Relaxed point defects in Pt2Sb2TeSn (P21)

Each is one defect in a periodic cell, named by the atoms that it adds and removes. Nearby atoms may have rearranged, and its site needn't be the most stable one. Unless it was free, the lattice is the bulk crystal's, which may come from another functional.

One Sb vacancy (Pt16Sb15Sn8Te8), relaxed in r2SCAN:
47
Lattice="-6.5063 -6.5385 6.4768 6.5063 -6.5385 -6.4768 0.066 26.154 13.042" pbc="T T T"
Pt 3.226 -3.305 -1.65
Te 4.129 -0.814 -0.797
Sb 0.819 -7.376 0.811
Te 2.347 -4.107 0.827
Te 2.413 2.456 0.835
Sb 0.825 -0.824 0.874
Pt -0.037 -9.801 1.618
Pt 0.01 -3.21 1.739
Pt 3.269 6.512 1.683
Sb -2.426 -8.989 2.419
Sn -0.791 -5.677 2.411
Sn -0.816 0.835 2.445
Sb -2.393 -2.451 2.451
Sb 4.08 4.101 2.478
Sn 0.733 4.13 4.036
Sb 2.467 7.347 4.084
Pt -3.232 -3.291 4.843
Pt 0.053 0.028 4.899
Pt 0.071 6.572 4.884
Pt 3.324 9.789 4.873
Te -2.385 -0.799 5.671
Sb -0.798 2.444 5.706
Sb -0.791 8.97 5.715
Te 4.174 12.36 5.697
Sb 0.839 5.728 7.358
Te 2.44 8.98 7.355
Sb 0.851 12.253 7.38
Te 2.502 15.542 7.352
Pt -0.001 3.291 8.142
Pt -3.233 6.524 8.16
Pt -0.031 9.805 8.196
Pt 3.31 19.572 8.208
Sb -2.401 4.077 8.935
Sn -0.788 7.357 9.028
Sn -0.777 13.918 8.981
Sb -4.087 7.384 10.536
Sn 0.902 10.684 10.526
Sn 0.89 17.086 10.576
Sb 2.468 20.41 10.582
Sn -5.641 4.133 10.652
Pt -3.317 9.828 11.31
Pt 0.098 13.055 11.434
Pt 0.136 19.531 11.387
Te -2.337 12.199 12.211
Sb -0.759 15.502 12.221
Pt -3.189 19.598 14.679
Sb -4.017 20.426 17.081
